Relaxed structures from a DFT study of interstitial O in a stack of amorphous Ta2O5 between TiN(001) electrodes

They can include metastable forms and reference structures, such as a clean host or a free molecule. Learned potentials proposed many of the starting structures, and made any amorphous part.

A periodic cell (N65O101Ta40Ti65), relaxed in r2SCAN:
271
Lattice="10.79 0 0 0 10.79 0 -0.1678 -0.109 26.7477" pbc="T T T"
Ti 10.087 0.859 0.031
N 1.397 1.349 0.006
N 3.055 3.813 0.011
Ti 5.113 4.246 0.019
N 0.566 5.481 0.037
Ti 0.14 7.562 0.042
Ti 8.455 9.277 0.017
Ti 5.96 0.064 0.075
N 8.028 0.492 0.061
Ti 7.63 2.58 0.067
N 7.194 4.661 0.053
N 4.701 6.298 0.068
Ti 6.684 6.653 0.053
Ti 4.244 8.416 0.072
Ti 1.775 10.126 0.072
N 3.863 10.471 0.114
Ti 9.684 3.027 2.021
Ti 8.863 7.119 2.006
Ti 6.337 8.822 2.042
N 10.097 0.926 2.106
Ti 1.391 1.342 2.142
N 3.459 1.755 2.099
Ti 5.54 2.15 2.102
N 7.607 2.575 2.127
N 0.975 3.417 2.075
Ti 3.037 3.816 2.136
N 5.123 4.234 2.108
Ti 7.202 4.645 2.129
N 9.271 5.073 2.089
Ti 0.555 5.489 2.105
N 2.629 5.894 2.084
Ti 4.696 6.3 2.139
N 6.774 6.732 2.066
N 0.142 7.564 2.108
Ti 2.216 7.976 2.08
N 4.28 8.393 2.145
N 8.436 9.213 2.071
Ti 10.504 9.639 2.104
N 1.789 10.058 2.124
N 5.951 0.092 2.151
Ti 8.029 0.507 2.155
Ti 3.863 10.487 2.159
N 8.022 0.507 4.245
Ti 10.091 0.918 4.234
N 1.379 1.339 4.223
N 5.534 2.165 4.243
Ti 7.614 2.58 4.215
N 9.681 3.002 4.188
Ti 0.951 3.409 4.222
N 3.04 3.827 4.205
Ti 5.12 4.243 4.236
N 7.196 4.663 4.209
N 0.547 5.495 4.218
Ti 2.628 5.908 4.223
N 4.709 6.325 4.221
Ti 6.778 6.75 4.158
N 8.85 7.15 4.181
Ti 0.122 7.578 4.188
N 2.208 7.982 4.209
N 6.369 8.807 4.223
Ti 8.433 9.219 4.21
Ti 1.781 10.049 4.209
Ti 5.958 0.09 4.264
Ti 3.467 1.757 4.255
Ti 9.268 5.079 4.258
Ti 4.307 8.398 4.26
N 10.505 9.638 4.256
N 3.872 10.471 4.273
Ti 8.019 0.499 6.339
Ti 1.371 1.335 6.305
Ti 9.663 3.01 6.325
N 0.946 3.421 6.344
Ti 3.02 3.826 6.276
N 5.11 4.257 6.327
Ti 7.201 4.684 6.293
N 9.261 5.083 6.325
Ti 0.522 5.515 6.32
N 2.629 5.914 6.302
Ti 4.736 6.352 6.307
N 6.778 6.747 6.336
Ti 8.815 7.153 6.335
N 0.13 7.563 6.331
Ti 2.223 7.989 6.322
N 1.794 10.054 6.327
N 5.957 0.086 6.397
N 10.091 0.924 6.369
N 3.453 1.764 6.355
Ti 5.55 2.168 6.382
N 7.609 2.588 6.363
N 4.299 8.398 6.389
Ti 6.375 8.804 6.379
N 8.435 9.222 6.38
Ti 3.88 10.469 6.393
Ti 10.518 9.608 6.452
N 3.006 3.838 8.327
N 7.178 4.674 8.341
Ti 2.646 5.9 8.335
N 1.371 1.361 8.403
Ti 3.323 1.884 8.401
N 9.679 3.002 8.437
Ti 0.919 3.396 8.416
Ti 5.092 4.357 8.364
Ti 9.209 5.07 8.384
N 8.835 7.147 8.401
Ti 0.173 7.534 8.447
N 2.218 7.974 8.386
Ti 1.776 10.03 8.422
Ti 6.085 0.088 8.495
N 8.036 0.523 8.474
Ti 10.083 0.978 8.471
N 5.516 2.227 8.499
Ti 7.691 2.625 8.486
N 0.54 5.475 8.545
N 4.721 6.333 8.454
Ti 4.328 8.295 8.494
N 6.384 8.789 8.506
Ti 8.39 9.174 8.526
N 10.492 9.631 8.494
N 3.877 10.49 8.514
Ti 6.807 6.696 8.751
O 2.508 5.727 10.253
O 3.511 1.716 10.428
O 9.375 5.141 10.36
O 5.757 0.367 10.487
O 7.402 2.82 10.461
O 4.699 4.16 10.493
O 7.018 6.243 10.533
Ta 10.674 9.501 10.543
O 1.811 10.023 10.514
Ta 3.692 10.573 10.521
Ta 5.595 2.396 10.597
O 0.234 7.498 10.597
O 10.392 0.823 10.667
O 0.86 3.481 10.683
O 4.286 8.682 10.672
O 8.678 9.222 10.728
Ta 0.572 5.584 10.881
Ta 3.581 5.175 11.789
Ta 8.108 5.385 11.848
Ta 0.378 2.067 11.915
O 4.533 6.647 12.311
O 1.803 5.646 12.437
O 5.397 2.046 12.476
O 6.422 4.532 12.475
O 10.191 5.152 12.487
O 4.292 10.546 12.528
O 8.308 7.085 12.564
O 10.386 9.394 12.575
O 1.474 0.766 12.681
Ta 4.348 8.531 12.717
Ta 8.393 8.973 12.716
O 6.367 9.207 12.765
O 9.691 2.467 13.015
O 2.478 8.82 12.966
O 8.028 0.176 13.136
O 3.633 3.889 13.179
Ta 6.044 0.462 13.262
O 1.191 3.326 13.527
O 8.357 4.601 13.938
Ta 1.177 9.962 13.871
Ta 10.358 4.222 14.222
O 7.079 2.164 14.274
Ta 6.509 4.114 14.321
O 10.403 0.266 14.585
O 4.51 8.137 14.568
O 8.77 8.656 14.569
Ta 8.827 1.214 14.722
O 5.978 5.908 14.809
Ta 2.757 3.833 14.901
O 5.507 0.044 14.97
O 10.217 6.026 15.008
O 0.587 8.506 14.978
O 2.194 10.567 15.32
O 4.897 3.556 15.393
O 3.316 5.599 15.37
O 9.519 2.888 15.55
O 0.932 4.154 15.739
Ta 9.927 7.654 15.761
O 2.866 2.213 15.884
Ta 4.699 6.826 15.927
O 7.89 0.24 15.991
O 7.165 4.125 16.455
O 8.143 7.293 16.713
Ta 6.093 10.562 16.836
Ta 2.2 0.787 16.964
O 0.519 1.561 16.995
O 5.435 8.696 16.954
O 5.832 1.652 17.262
Ta 5.562 3.465 17.334
O 3.315 7.339 17.27
Ta 10.436 3.33 17.364
O 5.701 5.884 17.407
O 9.341 4.932 17.461
O -0.05 7.787 17.547
O 4.106 10.677 17.476
Ta 7.659 5.817 17.64
O 3.73 3.856 17.819
O 1.881 9.741 17.883
Ta 3.673 8.87 18.221
O 1.034 4.052 18.353
O 7.234 10.37 18.366
O 10.078 10.238 18.464
O 9.522 2.642 18.829
O 2.373 1.565 18.868
Ta 0.465 8.802 19.063
O 6.109 3.689 19.151
Ta 2.624 3.744 19.324
O 7.862 6.39 19.447
O 4.969 8.899 19.643
O 2.435 8.179 19.731
Ta 8.598 10.323 19.686
O 2.805 5.417 20.024
O 9.454 8.573 20.037
O 0.378 7.058 20.259
O 6.052 1.039 20.379
O 1.065 10.376 20.361
O 3.846 2.78 20.549
O 9.748 4.811 20.551
Ta 2.159 0.973 20.738
O 9.221 0.953 20.744
Ta 9.305 6.617 20.693
O 1.236 2.946 20.826
Ta 9.429 2.893 20.798
Ta 5.747 2.874 20.949
O 7.373 9.549 20.948
Ta 5.545 10.065 20.996
O 3.684 0.025 21.138
O 7.691 3.146 21.182
Ta 2.182 6.846 21.244
O 5.605 4.525 22.069
O 3.826 6.53 22.147
O 1.122 5.427 22.229
O 8.866 6.822 22.469
O 1.53 1.322 22.632
O 5.523 1.959 22.685
O 10.018 2.981 22.651
O 1.837 8.068 22.668
O 5.457 9.223 22.668
O 10.359 9.832 22.731
Ta 1.364 3.651 22.795
O 3.128 3.925 23.041
Ta 4.65 5.35 23.428
Ta 0.468 0.125 23.723
O 5.874 6.684 24.218
Ta 5.389 1.914 24.536
Ta 9.015 6.952 24.468
O 7.875 8.554 24.462
Ta 5.896 8.766 24.481
Ta 9.332 3.026 24.621
O 0.681 3.42 24.61
O 9.013 4.999 24.56
O 0.044 7.391 24.646
Ta 2.107 7.807 24.563
O 9.916 1.054 24.701
O 7.492 2.478 24.685
O 5.107 3.948 24.748
O 2.816 6.037 24.653
O 3.96 8.452 24.742
O 5.849 -0.034 24.762
O 3.574 1.599 24.777
O 1.609 9.812 24.761
N 8.673 7.044 26.589
N 6.157 8.665 26.63
Ti 3.248 1.619 26.672
N 5.391 2.033 26.731
N 9.529 2.897 26.662
Ti 0.885 3.342 26.696
Ti 9.089 4.975 26.701
Ti 2.53 5.726 26.744
N 2.036 7.861 26.698
N 10.324 9.532 26.733

A periodic cell (N65O101Ta40Ti65), relaxed in r2SCAN:
271
Lattice="10.79 0 0 0 10.79 0 -0.1678 -0.109 26.7477" pbc="T T T"
Ti 10.115 0.87 0.033
N 1.426 1.355 0.014
N 3.082 3.819 0.02
Ti 5.144 4.254 0.019
N 0.596 5.489 0.04
Ti 2.727 5.848 0.007
Ti 0.171 7.562 0.047
Ti 8.482 9.284 0.034
Ti 5.985 0.069 0.077
N 8.058 0.498 0.064
Ti 7.655 2.58 0.071
N 7.22 4.67 0.055
N 4.731 6.306 0.074
Ti 6.712 6.663 0.068
Ti 4.272 8.418 0.086
Ti 1.802 10.13 0.081
N 3.891 10.478 0.125
Ti 9.716 3.028 2.023
Ti 8.898 7.126 2.016
N 10.132 0.931 2.111
N 3.492 1.76 2.107
Ti 5.573 2.154 2.1
N 7.639 2.581 2.132
N 1.009 3.422 2.075
Ti 3.073 3.823 2.145
N 5.155 4.239 2.109
Ti 7.234 4.649 2.134
N 9.305 5.077 2.092
Ti 0.591 5.492 2.112
N 2.662 5.898 2.103
Ti 4.728 6.305 2.148
N 6.806 6.738 2.077
N 0.175 7.57 2.117
Ti 2.244 7.979 2.089
Ti 6.369 8.829 2.058
N 8.468 9.22 2.076
Ti 10.538 9.646 2.108
N 1.821 10.063 2.134
N 5.983 0.098 2.154
Ti 8.062 0.513 2.16
Ti 1.425 1.348 2.152
N 4.312 8.398 2.155
Ti 3.895 10.494 2.168
N 8.062 0.509 4.25
Ti 10.132 0.924 4.248
N 1.418 1.344 4.235
N 5.572 2.168 4.244
Ti 7.655 2.585 4.216
N 9.724 3.008 4.194
Ti 0.995 3.412 4.218
N 3.077 3.832 4.219
Ti 5.153 4.245 4.237
N 7.234 4.669 4.204
Ti 9.314 5.084 4.248
N 0.591 5.496 4.22
Ti 2.666 5.912 4.237
N 4.742 6.328 4.236
Ti 6.811 6.755 4.173
N 8.889 7.156 4.183
Ti 0.166 7.582 4.212
N 2.247 7.984 4.229
N 6.404 8.812 4.231
Ti 8.473 9.224 4.196
Ti 1.82 10.055 4.219
Ti 5.993 0.093 4.267
Ti 3.505 1.762 4.269
Ti 4.338 8.399 4.268
N 10.544 9.644 4.263
N 3.909 10.474 4.282
Ti 8.073 0.501 6.343
Ti 1.413 1.339 6.317
N 7.664 2.595 6.345
Ti 9.716 3.011 6.341
Ti 3.058 3.833 6.295
N 5.155 4.258 6.317
Ti 7.251 4.69 6.274
N 9.312 5.09 6.312
Ti 0.58 5.518 6.323
Ti 4.756 6.355 6.329
Ti 8.863 7.169 6.326
N 0.177 7.564 6.338
N 1.834 10.058 6.342
N 6.001 0.087 6.391
N 10.139 0.928 6.38
N 3.496 1.767 6.364
Ti 5.608 2.164 6.398
N 0.996 3.424 6.356
N 2.669 5.914 6.363
N 6.815 6.753 6.352
Ti 2.264 7.986 6.354
N 4.336 8.4 6.41
Ti 6.413 8.813 6.381
N 8.478 9.227 6.378
Ti 3.914 10.469 6.404
Ti 10.563 9.617 6.461
Ti 5.162 4.346 8.335
N 7.245 4.671 8.301
N 1.427 1.369 8.413
Ti 3.385 1.885 8.412
Ti 7.743 2.674 8.418
N 3.06 3.847 8.365
Ti 9.291 5.114 8.36
Ti 2.665 5.874 8.428
N 8.869 7.165 8.371
Ti 0.225 7.522 8.442
N 2.262 7.967 8.424
Ti 1.803 10.037 8.434
Ti 6.154 0.079 8.474
N 8.091 0.532 8.477
Ti 10.124 0.982 8.491
N 5.61 2.211 8.478
N 9.738 3.026 8.455
Ti 0.975 3.41 8.479
N 0.607 5.479 8.507
N 4.737 6.322 8.482
Ti 4.355 8.294 8.528
N 6.422 8.786 8.507
N 10.532 9.616 8.534
N 3.915 10.493 8.523
Ti 6.826 6.7 8.639
Ti 8.435 9.16 8.562
O 9.37 5.416 10.308
O 3.668 1.733 10.43
O 4.886 4.087 10.355
O 5.863 0.313 10.485
Ta 5.748 2.277 10.547
O 6.862 6.108 10.47
O 1.82 10.06 10.527
Ta 3.697 10.569 10.529
O 10.362 0.819 10.619
O 0.951 3.47 10.61
O 0.286 7.482 10.551
Ta 10.686 9.442 10.586
O 7.461 3.202 10.668
O 2.498 5.617 10.67
O 4.289 8.706 10.669
O 8.679 9.181 10.694
Ta 0.457 5.465 11.084
Ta 7.92 5.081 11.624
Ta 4.024 5.068 11.708
Ta 0.239 2.093 11.907
O 9.944 4.161 12.07
O 4.496 6.727 12.329
O 5.479 2.032 12.44
O 8.323 6.896 12.404
O 4.293 10.565 12.514
O 6.062 4.624 12.56
O 10.307 9.311 12.578
O 1.264 0.724 12.698
Ta 8.303 8.743 12.668
Ta 4.282 8.56 12.765
O 6.333 9.129 12.766
O 0.715 5.732 12.88
O 2.415 8.845 12.962
O 9.607 2.099 13.121
O 3.374 4.041 13.069
O 7.982 0.056 13.223
Ta 6.059 0.442 13.297
O 1.108 3.203 13.549
O 8.264 4.508 13.701
Ta 1.057 9.917 13.892
Ta 10.277 4.255 14.06
O 7.036 2.134 14.332
Ta 6.451 4.108 14.381
O 8.673 8.498 14.534
O 4.435 8.158 14.605
Ta 8.808 1.159 14.745
O 10.318 0.092 14.75
Ta 2.621 3.835 14.891
O 5.992 5.938 14.865
O 0.53 8.358 14.931
O 5.441 0.016 14.976
O 9.925 5.921 15.016
O 4.824 3.552 15.314
O 2.111 10.524 15.329
O 3.293 5.59 15.354
O 9.512 2.93 15.493
O 0.899 4.235 15.685
Ta 9.844 7.589 15.746
O 2.794 2.208 15.842
Ta 4.643 6.812 15.929
O 7.809 0.178 16.023
O 7.108 4.13 16.414
O 8.093 7.328 16.818
Ta 6.057 10.556 16.842
Ta 2.144 0.774 16.942
O 0.474 1.579 16.978
O 5.396 8.697 16.981
O 5.765 1.662 17.237
Ta 10.375 3.353 17.316
Ta 5.502 3.469 17.325
O 3.273 7.341 17.279
O 5.632 5.857 17.431
O 9.252 4.927 17.505
O -0.09 7.761 17.537
O 4.041 10.681 17.468
Ta 7.584 5.829 17.687
O 3.675 3.835 17.792
O 1.829 9.739 17.889
Ta 3.634 8.877 18.221
O 0.997 4.067 18.291
O 7.17 10.4 18.413
O 10.033 10.226 18.458
O 9.515 2.643 18.807
O 2.318 1.567 18.86
Ta 0.414 8.783 19.037
O 6.09 3.689 19.112
Ta 2.558 3.738 19.301
O 7.786 6.368 19.501
O 2.401 8.177 19.731
O 4.932 8.905 19.65
Ta 8.56 10.321 19.691
O 2.738 5.413 20.005
O 9.39 8.551 20.013
O 0.342 7.072 20.279
O 6.004 1.052 20.377
O 1.018 10.364 20.365
O 3.829 2.813 20.517
O 9.737 4.816 20.538
Ta 2.11 0.96 20.72
O 9.204 0.956 20.736
Ta 9.268 6.613 20.701
O 1.203 2.949 20.809
Ta 9.415 2.896 20.774
Ta 5.718 2.887 20.933
O 7.345 9.574 20.983
Ta 5.513 10.076 20.991
O 3.647 0.034 21.128
O 7.671 3.153 21.131
Ta 2.158 6.85 21.232
O 5.597 4.528 22.059
O 3.808 6.512 22.12
O 1.104 5.429 22.235
O 8.857 6.812 22.483
O 1.501 1.324 22.62
O 9.995 2.994 22.642
O 5.52 1.975 22.68
O 1.852 8.071 22.676
O 5.419 9.241 22.674
Ta 1.351 3.654 22.785
O 10.343 9.807 22.753
O 3.116 3.921 23.035
Ta 4.636 5.354 23.417
Ta 0.468 0.111 23.719
O 5.854 6.701 24.182
Ta 5.41 1.923 24.529
Ta 9.037 6.957 24.473
O 7.878 8.544 24.454
Ta 5.905 8.769 24.462
Ta 9.348 3.03 24.617
O 0.686 3.423 24.607
O 9.034 5.005 24.573
Ta 2.123 7.815 24.565
O 9.935 1.058 24.703
O 7.507 2.483 24.685
O 5.117 3.955 24.744
O 2.841 6.046 24.651
O 0.066 7.398 24.653
O 5.873 -0.027 24.765
O 3.594 1.601 24.782
O 3.974 8.465 24.765
O 1.626 9.819 24.765
N 8.701 7.051 26.593
N 6.18 8.671 26.628
Ti 3.276 1.624 26.67
N 5.417 2.039 26.73
N 9.556 2.905 26.661
Ti 0.914 3.35 26.702
Ti 9.115 4.981 26.714
N 2.065 7.867 26.706
N 10.352 9.538 26.743

A periodic cell (N65O101Ta40Ti65), relaxed in r2SCAN:
271
Lattice="10.79 0 0 0 10.79 0 -0.1678 -0.109 26.7477" pbc="T T T"
N 8.056 0.46 0.049
Ti 10.113 0.831 0.029
N 1.425 1.319 0.007
N 3.081 3.784 0.016
Ti 5.141 4.22 0.022
N 0.595 5.451 0.039
Ti 2.727 5.807 0.006
Ti 8.483 9.25 0.022
Ti 5.982 0.035 0.082
Ti 7.65 2.549 0.067
N 7.219 4.632 0.055
N 4.728 6.267 0.068
Ti 6.709 6.622 0.065
Ti 0.172 7.524 0.056
Ti 4.271 8.376 0.091
Ti 1.803 10.098 0.077
N 3.888 10.441 0.117
Ti 9.719 2.996 2.02
Ti 8.894 7.077 2.016
N 5.98 0.055 2.135
N 10.133 0.891 2.094
Ti 1.426 1.313 2.142
N 3.489 1.722 2.102
Ti 5.565 2.118 2.113
N 7.639 2.543 2.119
N 1.007 3.383 2.079
Ti 3.066 3.788 2.14
N 5.152 4.199 2.112
Ti 7.232 4.61 2.134
N 9.302 5.035 2.102
Ti 0.59 5.45 2.106
N 2.659 5.859 2.105
Ti 4.723 6.264 2.143
N 6.803 6.694 2.079
N 0.175 7.526 2.115
Ti 2.248 7.937 2.096
Ti 6.366 8.779 2.062
N 8.466 9.174 2.059
Ti 10.539 9.601 2.103
N 1.822 10.023 2.13
Ti 8.062 0.47 2.15
N 4.31 8.358 2.156
Ti 3.896 10.451 2.162
Ti 5.989 0.049 4.213
N 8.062 0.459 4.216
Ti 10.139 0.876 4.215
N 1.42 1.302 4.222
N 5.57 2.124 4.244
Ti 7.655 2.54 4.196
N 9.721 2.961 4.186
Ti 0.99 3.37 4.226
N 3.075 3.789 4.219
Ti 5.151 4.207 4.24
N 7.231 4.62 4.213
N 0.585 5.455 4.245
Ti 2.665 5.869 4.249
N 4.738 6.286 4.236
Ti 6.803 6.702 4.186
N 8.887 7.104 4.186
Ti 0.162 7.536 4.187
N 2.244 7.94 4.228
N 6.4 8.769 4.233
Ti 8.472 9.16 4.173
N 10.544 9.591 4.25
Ti 1.827 10.011 4.22
Ti 3.5 1.718 4.259
Ti 9.303 5.036 4.27
Ti 4.338 8.36 4.26
N 3.914 10.434 4.282
Ti 8.064 0.425 6.273
N 10.149 0.876 6.337
Ti 1.426 1.298 6.299
N 7.655 2.533 6.345
Ti 9.721 2.97 6.323
Ti 3.052 3.793 6.303
N 5.148 4.215 6.32
Ti 7.237 4.633 6.287
N 9.298 5.033 6.339
Ti 4.745 6.32 6.335
Ti 8.866 7.092 6.332
N 0.174 7.517 6.335
Ti 2.26 7.939 6.348
N 8.477 9.148 6.332
N 1.838 10.012 6.329
N 6.002 0.048 6.422
N 3.497 1.727 6.354
Ti 5.584 2.102 6.371
N 0.991 3.379 6.354
Ti 0.572 5.472 6.382
N 2.667 5.871 6.364
N 6.808 6.707 6.361
N 4.331 8.361 6.409
Ti 6.405 8.786 6.385
Ti 10.559 9.555 6.424
Ti 3.933 10.427 6.417
N 8.195 0.328 8.226
Ti 5.162 4.29 8.345
Ti 10.145 0.924 8.431
N 1.414 1.32 8.409
Ti 3.386 1.849 8.405
Ti 7.753 2.576 8.415
Ti 0.959 3.318 8.444
N 3.042 3.811 8.371
N 7.23 4.596 8.355
Ti 9.22 5.026 8.391
Ti 2.708 5.85 8.418
N 8.87 7.089 8.411
N 2.25 7.931 8.422
Ti 1.779 10 8.408
N 5.53 2.165 8.461
N 9.719 2.954 8.451
N 4.728 6.29 8.472
Ti 0.211 7.508 8.465
Ti 4.339 8.289 8.537
N 6.426 8.79 8.507
Ti 8.46 9.083 8.534
N 10.525 9.586 8.482
N 3.894 10.458 8.524
N 0.581 5.426 8.58
Ti 6.78 6.677 8.6
Ti 6.297 0.128 8.707
O 7.411 1.478 9.993
O 3.642 1.732 10.423
O 4.872 4.085 10.366
O 9.357 5.172 10.517
O 6.716 6.313 10.477
O 1.756 10.01 10.492
Ta 3.63 10.569 10.511
O 5.64 0.165 10.595
O 10.371 0.8 10.639
Ta 5.777 2.264 10.59
O 0.262 7.507 10.588
Ta 10.625 9.478 10.558
O 0.834 3.422 10.661
Ta 0.537 5.575 10.699
O 2.522 5.598 10.695
O 4.192 8.675 10.697
O 8.638 9.236 10.658
O 7.237 3.568 11.026
Ta 7.75 5.259 11.606
Ta 4.069 5.009 11.787
Ta 0.354 2.042 11.894
O 4.292 6.724 12.403
O 8.235 7.089 12.403
O 5.431 2.033 12.469
O 1.445 0.714 12.636
O 0.172 5.334 12.601
O 10.279 9.386 12.563
O 4.139 10.557 12.57
O 5.902 4.803 12.747
Ta 8.271 8.875 12.685
Ta 4.147 8.559 12.757
O 6.264 9.175 12.756
O 9.671 2.587 12.931
O 2.293 8.798 12.975
O 7.9 0.221 13.15
O 3.342 3.968 13.094
Ta 5.93 0.384 13.206
O 1.157 3.177 13.643
O 8.343 4.689 13.557
Ta 1.019 9.997 13.887
Ta 10.365 4.296 14.09
O 7.104 2.404 14.323
O 10.316 0.354 14.516
Ta 6.585 4.291 14.467
O 4.385 8.244 14.622
O 8.633 8.624 14.559
Ta 8.714 1.313 14.673
Ta 2.672 3.867 14.934
O 5.487 0.114 14.968
O 9.957 6.012 15.044
O 6.162 6.154 14.997
O 0.454 8.52 14.992
O 4.894 3.709 15.326
O 3.329 5.67 15.306
O 2.079 10.599 15.326
O 9.482 2.995 15.506
O 0.911 4.325 15.689
Ta 9.793 7.664 15.772
O 2.868 2.253 15.885
Ta 4.663 6.9 15.918
O 7.847 0.356 15.986
O 7.152 4.223 16.484
Ta 6.047 10.655 16.837
Ta 2.126 0.824 16.95
O 8.099 7.453 16.896
O 0.48 1.652 16.954
O 5.411 8.78 16.974
O 5.768 1.756 17.228
Ta 10.325 3.419 17.326
Ta 5.496 3.569 17.34
O 3.314 7.385 17.304
O 4.07 -0.042 17.473
O 9.259 5.026 17.543
O 5.626 5.904 17.492
O -0.057 7.782 17.541
Ta 7.573 5.929 17.724
O 3.658 3.896 17.788
O 1.864 9.781 17.895
Ta 3.665 8.93 18.226
O 0.976 4.078 18.303
O 10.07 10.246 18.435
O 7.217 10.46 18.35
O 9.464 2.682 18.789
O 2.306 1.597 18.864
Ta 0.444 8.795 19.035
O 6.06 3.723 19.145
Ta 2.543 3.751 19.302
O 7.772 6.413 19.548
O 2.425 8.199 19.736
O 4.96 8.943 19.654
Ta 8.589 10.348 19.651
O 2.732 5.42 20.014
O 9.411 8.575 19.995
O 5.995 1.069 20.342
O 0.359 7.093 20.288
O 1.031 10.383 20.366
O 3.809 2.815 20.523
O 9.727 4.836 20.541
Ta 2.118 0.979 20.731
O 9.232 0.975 20.704
Ta 9.285 6.641 20.712
Ta 9.404 2.917 20.777
O 1.19 2.963 20.816
Ta 5.703 2.891 20.932
O 7.359 9.617 20.941
Ta 5.527 10.106 21.004
O 3.652 0.043 21.135
O 7.662 3.149 21.142
Ta 2.175 6.866 21.234
O 5.587 4.509 22.078
O 3.814 6.506 22.134
O 1.109 5.442 22.242
O 8.873 6.827 22.491
O 1.499 1.325 22.622
O 9.985 2.998 22.639
O 5.518 1.932 22.668
O 1.857 8.076 22.683
O 5.457 9.229 22.673
O 10.351 9.802 22.74
Ta 1.34 3.664 22.786
O 3.108 3.908 23.039
Ta 4.627 5.335 23.437
Ta 0.478 0.095 23.716
O 5.863 6.673 24.198
Ta 5.403 1.892 24.519
Ta 9.04 6.93 24.486
O 7.885 8.523 24.473
Ta 5.909 8.74 24.464
Ta 9.344 3.006 24.619
O 0.677 3.408 24.605
O 9.026 4.982 24.571
Ta 2.126 7.793 24.567
O 9.94 1.036 24.694
O 7.504 2.453 24.683
O 5.115 3.92 24.743
O 2.839 6.018 24.654
O 0.071 7.367 24.661
O 5.869 -0.055 24.773
O 3.592 1.569 24.776
O 3.977 8.435 24.759
O 1.626 9.791 24.765
N 8.7 7.015 26.599
N 6.176 8.637 26.627
Ti 3.276 1.585 26.673
N 5.417 2.001 26.727
N 9.551 2.867 26.663
Ti 0.911 3.317 26.7
Ti 9.112 4.942 26.713
N 2.063 7.832 26.706
N 10.351 9.502 26.736
